Relaxed surfaces of MoWS2Te2 (Pmc21)

Miller indices refer to the conventional cell with roughly a = 3.4 Å, b = 5.8 Å, c = 13.2 Å. A slab's termination, or an adsorbate's site, needn't be the most stable one. Unless it was free, the lattice is the bulk crystal's, which may come from another functional.

A (001) slab (2 Mo, 4 S, 4 Te and 2 W atoms), relaxed in r2SCAN+rVV10 with the first 4 atoms held:
12
Lattice="3.3491 0 0 0 5.8026 0 0 0 24.713" pbc="T T F"
Te 1.675 0.968 10.744
Te 0 3.866 10.734
S 0 1.929 13.971
S 1.675 4.842 13.969
S 1.675 0.96 7.375
S 0 3.875 7.377
W 1.675 4.845 8.834
Mo 0 1.924 8.853
W 1.675 0.958 15.432
Mo 0 3.878 15.452
Te 0 1.937 17.327
Te 1.675 4.835 17.339

A (100) slab (8 Mo, 16 S, 16 Te and 8 W atoms), relaxed in r2SCAN+rVV10:
48
Lattice="5.8026 0 0 0 13.1975 0 0 0 28.1363" pbc="T T F"
S 1.611 9.171 6.827
Te 2.942 3.051 7.778
Mo 3.527 9.501 7.956
Te 4.929 11.638 8.581
Te 0.778 5.056 8.654
W 1.345 9.762 9.116
S 0.695 1.684 9.303
S 5.012 8.304 9.295
W 4.828 3.189 9.453
Te 2.036 11.925 10.447
Te 3.779 5.378 10.639
Mo 1.93 3.417 10.651
Mo 3.975 10.028 10.763
S 2.076 8.471 10.894
S 3.707 1.851 11.051
Te 0.906 5.38 12.277
W 1.036 10.141 12.341
Te 4.916 12.043 12.283
S 0.87 2.135 12.453
W 4.694 3.549 12.461
S 4.948 8.653 12.473
S 2.026 8.707 13.994
Mo 3.952 10.196 14.029
Te 2.007 12.089 13.999
S 3.777 2.108 14.143
Mo 1.85 3.597 14.108
Te 3.796 5.491 14.138
S 0.854 2.055 15.663
S 4.932 8.734 15.684
W 1.109 10.147 15.675
W 4.767 3.543 15.795
Te 0.886 5.444 15.853
Te 4.896 11.979 15.859
S 2.095 8.45 17.085
S 3.726 1.872 17.242
Mo 1.828 3.429 17.374
Mo 3.872 10.016 17.485
Te 2.024 11.976 17.497
Te 3.767 5.326 17.689
W 0.974 9.788 18.683
S 0.79 1.705 18.842
S 5.108 8.283 18.833
W 4.457 3.163 19.021
Te 5.025 11.655 19.483
Te 0.874 5.039 19.555
Mo 2.275 2.902 20.18
Te 2.86 9.65 20.358
S 4.192 2.572 21.309

A (013) slab (8 Mo, 16 S, 16 Te and 8 W atoms), relaxed in r2SCAN+rVV10 with the first 17 atoms held:
48
Lattice="3.3491 0 0 0 21.845 0 0 0 28.5194" pbc="T T F"
Te 1.675 2.256 11.809
W 1.675 16.638 12.031
Te 1.675 13.948 12.392
W 1.675 6.501 12.626
S 1.675 8.913 12.621
S 1.675 20.617 13.213
Te 0 4.572 13.551
Mo 0 18.955 13.808
Te 0 16.269 14.138
Mo 0 8.788 14.381
S 0 11.233 14.383
S 0 1.072 14.96
Te 1.675 6.88 15.314
W 1.675 21.262 15.537
Te 1.675 18.572 15.897
W 1.675 11.125 16.132
S 1.675 13.537 16.126
Te 1.675 20.211 6.339
Te 1.675 10.724 6.595
Mo 0 0.167 7.259
S 0 2.466 7.364
S 0 14.102 7.837
W 1.675 12.524 8.412
W 1.675 2.03 9.084
S 1.675 4.427 9.18
S 1.675 16.062 9.742
Te 0 21.723 9.792
Te 0 11.604 10.313
Mo 0 14.382 10.283
Mo 0 4.201 10.905
S 0 6.637 10.889
S 0 18.299 11.462
S 1.675 3.326 16.7
Te 0 9.212 17.063
Mo 0 1.704 17.34
S 0 15.911 17.557
Te 0 20.875 17.649
Mo 0 13.473 17.876
S 0 5.608 18.177
Te 1.675 11.602 18.85
W 1.675 4.038 19.015
W 1.675 15.906 19.266
Te 1.675 1.385 19.459
S 1.675 8.007 20.179
S 1.675 17.827 20.169
Mo 0 6.429 20.29
Te 0 14.251 20.568
Te 0 3.965 21.21

A (012) slab (12 Mo, 24 S, 24 Te and 12 W atoms), relaxed in r2SCAN+rVV10 with the first 28 atoms held:
72
Lattice="6.6982 0 0 0 17.5742 0 0 0 27.8569" pbc="T T F"
S 0 5.02 11.727
S 3.349 5.02 11.727
Te 1.675 0.569 11.772
Te 5.024 0.569 11.772
Te 0 10.004 12.492
Te 3.349 10.004 12.492
S 1.675 14.449 12.453
S 5.024 14.449 12.453
Mo 0 12.702 12.705
Mo 3.349 12.702 12.705
W 1.675 4.565 13.42
W 5.024 4.565 13.42
Te 0 2.491 13.941
Te 3.349 2.491 13.941
S 1.675 6.93 13.895
S 5.024 6.93 13.895
S 0 16.354 14.624
S 3.349 16.354 14.624
Te 1.675 11.909 14.675
Te 5.024 11.909 14.675
W 1.675 14.618 14.859
W 5.024 14.618 14.859
Mo 0 6.457 15.596
Mo 3.349 6.457 15.596
Te 1.675 4.401 16.129
Te 5.024 4.401 16.129
S 0 8.852 16.085
S 3.349 8.852 16.085
Te 0 7.973 6.149
Te 3.349 7.971 6.148
S 0 1.484 7.538
Te 3.349 17.359 7.515
S 1.675 11.062 8.087
S 5.023 11.062 8.087
Mo 0 9.386 8.291
Mo 3.349 9.386 8.29
W 1.638 0.98 9.119
W 5.06 0.98 9.119
Te 0 16.352 9.421
S 1.677 3.266 9.606
S 5.021 3.266 9.606
Te 1.675 8.13 9.98
Te 5.023 8.13 9.98
S 0 12.601 10.325
S 3.349 12.607 10.323
W 1.676 10.858 10.513
W 5.022 10.858 10.513
Mo 3.349 2.659 11.243
Mo 0 2.675 11.289
S 1.688 0.745 16.484
S 5.01 0.745 16.484
Te 0 13.948 16.91
Te 3.349 13.912 16.903
Mo 0 16.631 17.039
Mo 3.349 16.597 17.018
W 1.701 8.454 17.78
W 4.997 8.454 17.78
S 1.72 10.847 17.961
S 4.978 10.847 17.961
Te 0 6.406 18.349
Te 3.349 6.394 18.355
W 2.006 1.11 18.699
W 4.692 1.11 18.699
Te 1.683 16.153 19.213
Te 5.015 16.153 19.213
S 0 2.087 19.417
Mo 0 10.419 19.5
S 3.349 2.746 19.638
Mo 3.349 10.536 19.679
Te 1.672 8.627 20.57
Te 5.026 8.627 20.57
S 3.349 12.27 20.926

A (012) slab (12 Mo, 24 S, 24 Te and 12 W atoms), relaxed in r2SCAN+rVV10 with the first 28 atoms held:
72
Lattice="6.6982 0 0 0 17.5742 0 0 0 27.8569" pbc="T T F"
S 0 5.02 11.727
S 3.349 5.02 11.727
Te 1.675 0.569 11.772
Te 5.024 0.569 11.772
Te 0 10.004 12.492
Te 3.349 10.004 12.492
S 1.675 14.449 12.453
S 5.024 14.449 12.453
Mo 0 12.702 12.705
Mo 3.349 12.702 12.705
W 1.675 4.565 13.42
W 5.024 4.565 13.42
Te 0 2.491 13.941
Te 3.349 2.491 13.941
S 1.675 6.93 13.895
S 5.024 6.93 13.895
S 0 16.354 14.624
S 3.349 16.354 14.624
Te 1.675 11.909 14.675
Te 5.024 11.909 14.675
W 1.675 14.618 14.859
W 5.024 14.618 14.859
Mo 0 6.457 15.596
Mo 3.349 6.457 15.596
Te 1.675 4.401 16.129
Te 5.024 4.401 16.129
S 0 8.852 16.085
S 3.349 8.852 16.085
Te 0 7.968 6.146
Te 3.349 7.967 6.146
S 0 1.487 7.532
Te 3.349 17.343 7.536
S 1.675 11.068 8.089
S 5.023 11.068 8.089
Mo 0 9.393 8.281
Mo 3.349 9.393 8.28
W 1.63 0.981 9.119
W 5.068 0.981 9.119
Te 0 16.348 9.415
S 1.676 3.266 9.606
S 5.022 3.266 9.606
Te 1.675 8.137 9.973
Te 5.023 8.137 9.973
S 0 12.6 10.326
S 3.349 12.606 10.324
W 1.676 10.862 10.514
W 5.022 10.862 10.514
Mo 3.349 2.658 11.242
Mo 0 2.676 11.289
S 1.683 0.742 16.498
S 5.015 0.742 16.498
Te 0 13.941 16.906
Te 3.349 13.906 16.899
Mo 0 16.622 17.044
Mo 3.349 16.591 17.021
W 1.702 8.455 17.781
W 4.997 8.455 17.781
S 1.718 10.848 17.962
S 4.98 10.848 17.962
Te 0 6.406 18.348
Te 3.349 6.396 18.355
W 1.995 1.082 18.712
W 4.703 1.082 18.712
Te 1.688 16.118 19.215
Te 5.011 16.118 19.215
S 3.349 2.787 19.499
Mo 0 10.416 19.505
S 0 1.95 19.613
Mo 3.349 10.533 19.677
Te 1.673 8.624 20.571
Te 5.026 8.624 20.571
S 3.349 12.265 20.928
